Relaxed structures from a DFT study of the reaction SiH3Cl(g) → SiH2Cl* + H* (dissociative adsorption; SiH2Cl goes to the Ge atom and H to the Si atom) at neighbouring atoms of two dimers in one row (bare Si and bare Ge) on clean Si(001)-2×1

They can include metastable forms and reference structures, such as a clean host or a free molecule. Learned potentials proposed many of the starting structures, and made any amorphous part.

A slab (ClGeH35Si112), relaxed in r2SCAN+rVV10 with the first 64 atoms held:
149
Lattice="15.3748 0 0 0 15.3748 0 0 0 25" pbc="T T F"
H 1.922 0.789 6
H 5.766 0.789 6
H 9.609 0.789 6
H 13.453 0.789 6
H 1.922 3.055 6
H 5.766 3.055 6
H 9.609 3.055 6
H 13.453 3.055 6
H 1.922 4.633 6
H 5.766 4.633 6
H 9.609 4.633 6
H 13.453 4.633 6
H 1.922 6.899 6
H 5.766 6.899 6
H 9.609 6.899 6
H 13.453 6.899 6
H 1.922 8.476 6
H 5.766 8.476 6
H 9.609 8.476 6
H 13.453 8.476 6
H 1.922 10.742 6
H 5.766 10.742 6
H 9.609 10.742 6
H 13.453 10.742 6
H 1.922 12.32 6
H 5.766 12.32 6
H 9.609 12.32 6
H 13.453 12.32 6
H 1.922 14.586 6
H 5.766 14.586 6
H 9.609 14.586 6
H 13.453 14.586 6
Si 1.922 1.922 6.968
Si 5.766 1.922 6.968
Si 9.609 1.922 6.968
Si 13.453 1.922 6.968
Si 1.922 5.766 6.968
Si 5.766 5.766 6.968
Si 9.609 5.766 6.968
Si 13.453 5.766 6.968
Si 1.922 9.609 6.968
Si 5.766 9.609 6.968
Si 9.609 9.609 6.968
Si 13.453 9.609 6.968
Si 1.922 13.453 6.968
Si 5.766 13.453 6.968
Si 9.609 13.453 6.968
Si 13.453 13.453 6.968
Si 0 1.922 8.327
Si 3.844 1.922 8.327
Si 7.687 1.922 8.327
Si 11.531 1.922 8.327
Si 0 5.766 8.327
Si 3.844 5.766 8.327
Si 7.687 5.766 8.327
Si 11.531 5.766 8.327
Si 0 9.609 8.327
Si 3.844 9.609 8.327
Si 7.687 9.609 8.327
Si 11.531 9.609 8.327
Si 0 13.453 8.327
Si 3.844 13.453 8.327
Si 7.687 13.453 8.327
Si 11.531 13.453 8.327
Si 3.905 0 9.682
Si 15.36 0.002 9.683
Si 3.86 3.844 9.684
Si 7.62 3.843 9.681
Si 11.547 3.843 9.683
Si 15.312 3.843 9.681
Si 3.905 7.687 9.682
Si 7.672 7.689 9.689
Si 11.594 7.689 9.685
Si 15.361 7.687 9.684
Si 3.86 11.531 9.685
Si 7.621 11.531 9.681
Si 11.548 11.531 9.683
Si 15.312 11.531 9.678
Si 7.672 15.373 9.69
Si 11.594 15.373 9.685
Si 1.95 0.001 10.943
Si 1.892 3.843 10.94
Si 9.576 3.844 10.936
Si 1.952 7.692 10.946
Si 1.889 11.532 10.937
Si 9.578 11.532 10.934
Si 9.642 7.695 10.952
Si 9.643 15.367 10.952
Si 5.79 0.001 11.141
Si 13.485 0 11.139
Si 5.735 3.842 11.142
Si 13.424 3.842 11.139
Si 5.791 7.686 11.14
Si 13.485 7.688 11.139
Si 5.737 11.531 11.141
Si 13.427 11.532 11.135
Si 1.923 1.924 12.27
Si 9.609 1.924 12.269
Si 1.92 5.765 12.265
Si 9.607 5.764 12.268
Si 1.921 9.614 12.269
Si 9.609 9.625 12.278
Si 9.607 13.438 12.28
Si 1.919 13.453 12.261
Si 13.458 1.922 12.547
Si 13.454 5.764 12.545
Si 5.763 9.606 12.547
Si 13.468 9.612 12.541
Si 5.76 13.454 12.547
Si 13.471 13.451 12.543
Si 5.763 1.921 12.553
Si 5.764 5.764 12.551
Si 3.737 1.806 13.81
Si 11.429 1.818 13.8
Si 0.109 2.024 13.804
Si 7.792 2.035 13.804
Si 0.105 5.655 13.799
Si 7.791 5.653 13.805
Si 3.734 5.863 13.8
Si 11.427 5.871 13.799
Si 3.727 9.511 13.786
Si 11.445 9.518 13.798
Si 0.111 9.736 13.809
Si 7.785 9.715 13.803
Si 0.117 13.326 13.809
Si 7.781 13.354 13.805
Si 3.719 13.542 13.776
Si 11.446 13.551 13.798
Si 8.676 0.003 14.518
Si 2.848 3.835 14.541
Si 10.544 3.844 14.541
Si 0.973 7.695 14.519
Si 8.676 7.688 14.515
Si 0.99 15.362 14.527
Si 10.578 11.536 14.563
Si 2.922 11.525 14.678
Si 3.194 7.688 15.232
Si 10.897 7.696 15.241
Si 3.211 15.352 15.245
Si 10.899 15.37 15.245
Si 0.624 3.842 15.261
Si 8.317 3.844 15.267
Si 0.615 11.529 15.312
Ge 8.277 11.536 15.395
H 5.808 9.459 16.286
Cl 4.122 11.722 16.989
Si 5.264 10.034 17.531
H 4.352 9.123 18.241
H 6.317 10.578 18.409

A slab (ClGeH35Si112), relaxed in r2SCAN+rVV10 with the first 64 atoms held:
149
Lattice="15.3748 0 0 0 15.3748 0 0 0 25" pbc="T T F"
H 1.922 0.789 6
H 5.766 0.789 6
H 9.609 0.789 6
H 13.453 0.789 6
H 1.922 3.055 6
H 5.766 3.055 6
H 9.609 3.055 6
H 13.453 3.055 6
H 1.922 4.633 6
H 5.766 4.633 6
H 9.609 4.633 6
H 13.453 4.633 6
H 1.922 6.899 6
H 5.766 6.899 6
H 9.609 6.899 6
H 13.453 6.899 6
H 1.922 8.476 6
H 5.766 8.476 6
H 9.609 8.476 6
H 13.453 8.476 6
H 1.922 10.742 6
H 5.766 10.742 6
H 9.609 10.742 6
H 13.453 10.742 6
H 1.922 12.32 6
H 5.766 12.32 6
H 9.609 12.32 6
H 13.453 12.32 6
H 1.922 14.586 6
H 5.766 14.586 6
H 9.609 14.586 6
H 13.453 14.586 6
Si 1.922 1.922 6.968
Si 5.766 1.922 6.968
Si 9.609 1.922 6.968
Si 13.453 1.922 6.968
Si 1.922 5.766 6.968
Si 5.766 5.766 6.968
Si 9.609 5.766 6.968
Si 13.453 5.766 6.968
Si 1.922 9.609 6.968
Si 5.766 9.609 6.968
Si 9.609 9.609 6.968
Si 13.453 9.609 6.968
Si 1.922 13.453 6.968
Si 5.766 13.453 6.968
Si 9.609 13.453 6.968
Si 13.453 13.453 6.968
Si 0 1.922 8.327
Si 3.844 1.922 8.327
Si 7.687 1.922 8.327
Si 11.531 1.922 8.327
Si 0 5.766 8.327
Si 3.844 5.766 8.327
Si 7.687 5.766 8.327
Si 11.531 5.766 8.327
Si 0 9.609 8.327
Si 3.844 9.609 8.327
Si 7.687 9.609 8.327
Si 11.531 9.609 8.327
Si 0 13.453 8.327
Si 3.844 13.453 8.327
Si 7.687 13.453 8.327
Si 11.531 13.453 8.327
Si 3.908 0 9.682
Si 15.359 0 9.684
Si 3.862 3.844 9.687
Si 7.623 3.845 9.686
Si 11.542 3.844 9.685
Si 15.31 3.844 9.681
Si 3.908 7.686 9.68
Si 7.673 7.688 9.688
Si 11.593 7.687 9.681
Si 15.36 7.687 9.683
Si 3.864 11.531 9.686
Si 7.624 11.531 9.683
Si 11.549 11.534 9.68
Si 15.312 11.532 9.678
Si 7.672 15.373 9.689
Si 11.59 15.373 9.685
Si 1.954 0.002 10.94
Si 1.89 3.845 10.94
Si 9.576 3.848 10.949
Si 1.955 7.686 10.939
Si 9.643 7.692 10.948
Si 1.892 11.533 10.936
Si 9.583 11.534 10.936
Si 9.638 15.365 10.953
Si 5.792 0.001 11.144
Si 13.482 0.001 11.136
Si 5.737 3.845 11.149
Si 13.421 3.843 11.136
Si 5.791 7.684 11.141
Si 13.483 7.685 11.133
Si 5.739 11.531 11.147
Si 13.426 11.533 11.13
Si 1.92 1.924 12.268
Si 9.609 1.919 12.27
Si 1.92 5.766 12.269
Si 9.605 5.77 12.278
Si 1.919 9.611 12.261
Si 9.615 9.624 12.263
Si 9.601 13.439 12.285
Si 1.92 13.453 12.266
Si 13.451 1.922 12.543
Si 13.445 5.763 12.541
Si 5.768 9.602 12.548
Si 13.451 9.611 12.529
Si 13.454 13.452 12.538
Si 5.764 1.921 12.557
Si 5.767 5.768 12.562
Si 5.766 13.456 12.556
Si 3.732 1.819 13.808
Si 11.428 1.814 13.798
Si 0.101 2.032 13.799
Si 7.795 2.024 13.808
Si 0.094 5.649 13.794
Si 7.802 5.666 13.81
Si 3.734 5.873 13.81
Si 11.426 5.885 13.804
Si 3.733 9.508 13.797
Si 11.438 9.501 13.794
Si 0.096 9.721 13.785
Si 7.81 9.698 13.774
Si 0.101 13.344 13.796
Si 7.784 13.342 13.824
Si 11.436 13.546 13.802
Si 3.733 13.564 13.806
Si 0.975 0 14.536
Si 2.84 3.847 14.542
Si 10.554 3.851 14.528
Si 0.958 7.686 14.516
Si 2.842 11.535 14.532
Si 8.687 15.368 14.529
Si 8.648 7.691 14.643
Si 10.576 11.519 14.554
Si 8.337 3.843 15.245
Si 3.173 7.695 15.242
Si 3.198 0.003 15.262
Si 0.612 3.844 15.267
Si 10.949 7.697 15.292
Si 0.615 11.527 15.255
Si 10.911 15.369 15.252
Ge 8.28 11.5 15.389
H 5.864 8.843 16.318
H 8.054 7.775 16.409
Si 6.735 8.007 17.163
Cl 5.939 6.16 17.443
H 7.107 8.622 18.452

A slab (ClGeH35Si112), relaxed in r2SCAN+rVV10 with the first 64 atoms held:
149
Lattice="15.3748 0 0 0 15.3748 0 0 0 25" pbc="T T F"
H 1.922 0.789 6
H 5.766 0.789 6
H 9.609 0.789 6
H 13.453 0.789 6
H 1.922 3.055 6
H 5.766 3.055 6
H 9.609 3.055 6
H 13.453 3.055 6
H 1.922 4.633 6
H 5.766 4.633 6
H 9.609 4.633 6
H 13.453 4.633 6
H 1.922 6.899 6
H 5.766 6.899 6
H 9.609 6.899 6
H 13.453 6.899 6
H 1.922 8.476 6
H 5.766 8.476 6
H 9.609 8.476 6
H 13.453 8.476 6
H 1.922 10.742 6
H 5.766 10.742 6
H 9.609 10.742 6
H 13.453 10.742 6
H 1.922 12.32 6
H 5.766 12.32 6
H 9.609 12.32 6
H 13.453 12.32 6
H 1.922 14.586 6
H 5.766 14.586 6
H 9.609 14.586 6
H 13.453 14.586 6
Si 1.922 1.922 6.968
Si 5.766 1.922 6.968
Si 9.609 1.922 6.968
Si 13.453 1.922 6.968
Si 1.922 5.766 6.968
Si 5.766 5.766 6.968
Si 9.609 5.766 6.968
Si 13.453 5.766 6.968
Si 1.922 9.609 6.968
Si 5.766 9.609 6.968
Si 9.609 9.609 6.968
Si 13.453 9.609 6.968
Si 1.922 13.453 6.968
Si 5.766 13.453 6.968
Si 9.609 13.453 6.968
Si 13.453 13.453 6.968
Si 0 1.922 8.327
Si 3.844 1.922 8.327
Si 7.687 1.922 8.327
Si 11.531 1.922 8.327
Si 0 5.766 8.327
Si 3.844 5.766 8.327
Si 7.687 5.766 8.327
Si 11.531 5.766 8.327
Si 0 9.609 8.327
Si 3.844 9.609 8.327
Si 7.687 9.609 8.327
Si 11.531 9.609 8.327
Si 0 13.453 8.327
Si 3.844 13.453 8.327
Si 7.687 13.453 8.327
Si 11.531 13.453 8.327
Si 3.904 0 9.681
Si 15.357 0.002 9.683
Si 3.86 3.844 9.683
Si 7.623 3.844 9.68
Si 11.55 3.844 9.685
Si 15.313 3.844 9.683
Si 3.905 7.687 9.682
Si 7.674 7.689 9.689
Si 11.594 7.688 9.686
Si 15.359 7.686 9.685
Si 3.859 11.532 9.684
Si 7.622 11.531 9.68
Si 11.548 11.531 9.685
Si 15.31 11.531 9.678
Si 7.674 15.373 9.688
Si 11.594 15.373 9.686
Si 1.948 0 10.94
Si 1.893 3.845 10.942
Si 9.578 3.845 10.935
Si 1.951 7.688 10.943
Si 1.888 11.533 10.936
Si 9.576 11.532 10.937
Si 9.642 7.698 10.953
Si 9.642 15.367 10.953
Si 5.792 0 11.137
Si 13.484 -0.001 11.143
Si 5.737 3.845 11.138
Si 13.427 3.843 11.143
Si 5.792 7.688 11.138
Si 13.484 7.685 11.142
Si 5.737 11.531 11.139
Si 13.427 11.53 11.139
Si 1.926 1.922 12.267
Si 9.61 1.925 12.267
Si 1.925 5.765 12.27
Si 9.609 5.764 12.267
Si 1.922 9.611 12.261
Si 9.604 9.626 12.283
Si 9.603 13.439 12.282
Si 1.918 13.455 12.26
Si 5.769 1.923 12.543
Si 5.766 5.766 12.547
Si 5.763 9.608 12.545
Si 13.466 9.609 12.544
Si 5.764 13.455 12.543
Si 13.466 13.45 12.548
Si 13.457 1.922 12.552
Si 13.458 5.763 12.553
Si 3.745 1.818 13.797
Si 11.427 1.818 13.803
Si 0.114 2.022 13.804
Si 7.793 2.033 13.8
Si 0.113 5.655 13.807
Si 7.792 5.652 13.801
Si 3.743 5.88 13.806
Si 11.426 5.868 13.802
Si 3.724 9.517 13.778
Si 11.441 9.515 13.801
Si 0.115 9.721 13.802
Si 7.779 9.713 13.811
Si 0.114 13.328 13.812
Si 7.779 13.346 13.811
Si 3.722 13.549 13.771
Si 11.44 13.547 13.801
Si 2.868 3.847 14.54
Si 10.533 3.843 14.542
Si 0.996 7.69 14.527
Si 8.673 7.686 14.517
Si 0.996 15.361 14.527
Si 8.673 15.372 14.516
Si 10.568 11.53 14.566
Si 2.923 11.535 14.672
Si 3.218 7.705 15.247
Si 10.895 7.693 15.246
Si 3.226 15.366 15.237
Si 10.895 15.369 15.247
Si 0.644 3.838 15.259
Si 8.305 3.842 15.268
Si 0.617 11.52 15.294
Ge 8.268 11.529 15.413
Cl 4.162 11.503 16.914
H 1.96 13.284 17.525
Si 3.159 12.812 18.235
H 4.127 13.875 18.554
H 2.831 11.978 19.407

A slab (ClGeH37Si112), relaxed in r2SCAN+rVV10 with the first 64 atoms held:
151
Lattice="15.3748 0 0 0 15.3748 0 0 0 25" pbc="T T F"
H 1.922 0.789 6
H 5.766 0.789 6
H 9.609 0.789 6
H 13.453 0.789 6
H 1.922 3.055 6
H 5.766 3.055 6
H 9.609 3.055 6
H 13.453 3.055 6
H 1.922 4.633 6
H 5.766 4.633 6
H 9.609 4.633 6
H 13.453 4.633 6
H 1.922 6.899 6
H 5.766 6.899 6
H 9.609 6.899 6
H 13.453 6.899 6
H 1.922 8.476 6
H 5.766 8.476 6
H 9.609 8.476 6
H 13.453 8.476 6
H 1.922 10.742 6
H 5.766 10.742 6
H 9.609 10.742 6
H 13.453 10.742 6
H 1.922 12.32 6
H 5.766 12.32 6
H 9.609 12.32 6
H 13.453 12.32 6
H 1.922 14.586 6
H 5.766 14.586 6
H 9.609 14.586 6
H 13.453 14.586 6
Si 1.922 1.922 6.968
Si 5.766 1.922 6.968
Si 9.609 1.922 6.968
Si 13.453 1.922 6.968
Si 1.922 5.766 6.968
Si 5.766 5.766 6.968
Si 9.609 5.766 6.968
Si 13.453 5.766 6.968
Si 1.922 9.609 6.968
Si 5.766 9.609 6.968
Si 9.609 9.609 6.968
Si 13.453 9.609 6.968
Si 1.922 13.453 6.968
Si 5.766 13.453 6.968
Si 9.609 13.453 6.968
Si 13.453 13.453 6.968
Si 0 1.922 8.327
Si 3.844 1.922 8.327
Si 7.687 1.922 8.327
Si 11.531 1.922 8.327
Si 0 5.766 8.327
Si 3.844 5.766 8.327
Si 7.687 5.766 8.327
Si 11.531 5.766 8.327
Si 0 9.609 8.327
Si 3.844 9.609 8.327
Si 7.687 9.609 8.327
Si 11.531 9.609 8.327
Si 0 13.453 8.327
Si 3.844 13.453 8.327
Si 7.687 13.453 8.327
Si 11.531 13.453 8.327
Si 3.902 0.003 9.678
Si 7.674 0.002 9.687
Si 11.589 0 9.686
Si 15.354 0.001 9.687
Si 3.864 3.843 9.687
Si 7.631 3.845 9.687
Si 11.546 3.842 9.686
Si 15.315 3.842 9.68
Si 3.903 7.686 9.678
Si 7.664 7.688 9.681
Si 11.585 7.689 9.683
Si 15.356 7.687 9.685
Si 3.863 11.531 9.685
Si 7.636 11.529 9.685
Si 11.554 11.53 9.683
Si 15.314 11.532 9.68
Si 1.951 0.001 10.94
Si 1.893 3.844 10.94
Si 1.951 7.687 10.939
Si 9.627 7.696 10.942
Si 1.893 11.532 10.94
Si 9.593 11.519 10.947
Si 9.585 3.846 10.956
Si 9.637 15.372 10.955
Si 5.788 0.011 11.13
Si 5.742 3.847 11.146
Si 13.428 3.835 11.134
Si 5.785 7.681 11.134
Si 13.475 7.689 11.136
Si 5.745 11.528 11.136
Si 13.432 11.535 11.138
Si 13.476 15.373 11.147
Si 1.921 1.922 12.267
Si 9.609 1.921 12.29
Si 1.924 5.766 12.267
Si 9.579 5.777 12.26
Si 1.922 9.609 12.266
Si 9.61 9.604 12.273
Si 9.644 13.442 12.26
Si 1.919 13.453 12.266
Si 13.464 5.758 12.532
Si 5.759 9.604 12.539
Si 13.455 9.61 12.541
Si 5.747 13.463 12.525
Si 5.766 1.923 12.553
Si 13.45 1.921 12.556
Si 5.774 5.766 12.556
Si 13.444 13.453 12.557
Si 7.788 13.445 13.736
Si 3.736 1.818 13.802
Si 11.429 1.808 13.829
Si 0.106 2.026 13.804
Si 7.785 2.042 13.826
Si 0.107 5.656 13.801
Si 7.811 5.713 13.796
Si 11.424 5.799 13.756
Si 3.742 5.874 13.801
Si 3.738 9.499 13.799
Si 7.796 9.584 13.762
Si 11.419 9.602 13.776
Si 0.105 9.717 13.798
Si 0.103 13.347 13.801
Si 11.408 13.507 13.802
Si 3.735 13.564 13.801
Si 8.716 0.043 14.549
Si 2.854 3.848 14.538
Si 10.492 3.813 14.546
Si 0.989 7.687 14.533
Si 2.859 11.531 14.533
Si 0.99 15.372 14.54
Si 8.37 7.662 14.993
Si 10.776 7.691 15.007
Ge 8.428 11.526 15.027
Si 10.872 11.544 14.99
Si 8.278 3.877 15.243
Si 10.932 15.346 15.246
Si 3.217 0.002 15.261
Si 0.629 3.842 15.258
Si 3.212 7.687 15.259
Si 0.635 11.531 15.253
H 7.836 7.669 16.384
H 11.336 7.665 16.389
H 11.385 11.528 16.39
H 6.075 11.327 17.205
Si 7.53 11.618 17.214
H 7.766 12.947 17.827
Cl 8.463 10.197 18.378

A slab (ClGeH35Si112), relaxed in r2SCAN+rVV10 with the first 64 atoms held:
149
Lattice="15.3748 0 0 0 15.3748 0 0 0 25" pbc="T T F"
H 1.922 0.789 6
H 5.766 0.789 6
H 9.609 0.789 6
H 13.453 0.789 6
H 1.922 3.055 6
H 5.766 3.055 6
H 9.609 3.055 6
H 13.453 3.055 6
H 1.922 4.633 6
H 5.766 4.633 6
H 9.609 4.633 6
H 13.453 4.633 6
H 1.922 6.899 6
H 5.766 6.899 6
H 9.609 6.899 6
H 13.453 6.899 6
H 1.922 8.476 6
H 5.766 8.476 6
H 9.609 8.476 6
H 13.453 8.476 6
H 1.922 10.742 6
H 5.766 10.742 6
H 9.609 10.742 6
H 13.453 10.742 6
H 1.922 12.32 6
H 5.766 12.32 6
H 9.609 12.32 6
H 13.453 12.32 6
H 1.922 14.586 6
H 5.766 14.586 6
H 9.609 14.586 6
H 13.453 14.586 6
Si 1.922 1.922 6.968
Si 5.766 1.922 6.968
Si 9.609 1.922 6.968
Si 13.453 1.922 6.968
Si 1.922 5.766 6.968
Si 5.766 5.766 6.968
Si 9.609 5.766 6.968
Si 13.453 5.766 6.968
Si 1.922 9.609 6.968
Si 5.766 9.609 6.968
Si 9.609 9.609 6.968
Si 13.453 9.609 6.968
Si 1.922 13.453 6.968
Si 5.766 13.453 6.968
Si 9.609 13.453 6.968
Si 13.453 13.453 6.968
Si 0 1.922 8.327
Si 3.844 1.922 8.327
Si 7.687 1.922 8.327
Si 11.531 1.922 8.327
Si 0 5.766 8.327
Si 3.844 5.766 8.327
Si 7.687 5.766 8.327
Si 11.531 5.766 8.327
Si 0 9.609 8.327
Si 3.844 9.609 8.327
Si 7.687 9.609 8.327
Si 11.531 9.609 8.327
Si 0 13.453 8.327
Si 3.844 13.453 8.327
Si 7.687 13.453 8.327
Si 11.531 13.453 8.327
Si 3.901 0.003 9.676
Si 7.671 0.001 9.684
Si 11.588 0 9.687
Si 15.354 0.001 9.686
Si 3.863 3.843 9.686
Si 7.628 3.845 9.685
Si 11.545 3.842 9.686
Si 15.315 3.842 9.678
Si 3.904 7.686 9.677
Si 7.668 7.688 9.685
Si 11.584 7.689 9.686
Si 15.357 7.687 9.684
Si 3.864 11.531 9.684
Si 7.64 11.528 9.689
Si 11.553 11.529 9.685
Si 15.316 11.532 9.679
Si 1.95 0.001 10.939
Si 1.892 3.843 10.939
Si 1.952 7.686 10.939
Si 1.894 11.532 10.939
Si 9.581 3.844 10.953
Si 9.63 7.691 10.953
Si 9.598 11.514 10.959
Si 9.633 15.369 10.953
Si 5.785 0.013 11.127
Si 13.477 0.001 11.144
Si 5.739 3.847 11.144
Si 13.429 3.836 11.132
Si 5.785 7.681 11.134
Si 13.477 7.688 11.135
Si 5.744 11.529 11.136
Si 13.434 11.538 11.137
Si 1.921 1.921 12.267
Si 9.605 1.919 12.282
Si 1.924 5.765 12.267
Si 9.575 5.77 12.268
Si 1.924 9.609 12.265
Si 9.606 9.599 12.294
Si 9.639 13.441 12.265
Si 1.921 13.454 12.265
Si 13.472 5.758 12.53
Si 5.754 9.604 12.537
Si 13.47 9.611 12.536
Si 5.743 13.468 12.521
Si 5.763 1.924 12.551
Si 13.452 1.924 12.554
Si 5.771 5.765 12.555
Si 13.451 13.457 12.553
Si 7.78 13.451 13.734
Si 3.735 1.817 13.804
Si 11.425 1.818 13.815
Si 0.108 2.029 13.805
Si 7.783 2.049 13.82
Si 0.112 5.654 13.804
Si 7.803 5.705 13.799
Si 11.438 5.797 13.758
Si 3.74 5.874 13.801
Si 3.736 9.499 13.799
Si 7.781 9.582 13.77
Si 11.448 9.608 13.784
Si 0.113 9.719 13.8
Si 0.107 13.347 13.8
Si 11.42 13.53 13.798
Si 3.734 13.569 13.801
Si 0.993 0 14.538
Si 8.713 0.05 14.54
Si 2.853 3.847 14.538
Si 10.492 3.821 14.542
Si 0.991 7.687 14.535
Si 2.86 11.533 14.532
Si 10.756 7.691 14.948
Si 10.855 11.558 14.93
Si 8.356 7.657 14.992
Ge 8.418 11.53 15.024
Si 10.927 15.364 15.242
Si 3.218 0.004 15.268
Si 0.629 3.842 15.267
Si 8.277 3.875 15.251
Si 3.214 7.687 15.261
Si 0.637 11.534 15.259
H 7.838 7.66 16.388
H 6.095 11.367 17.235
Si 7.554 11.639 17.224
H 7.816 12.969 17.824
Cl 8.483 10.209 18.379
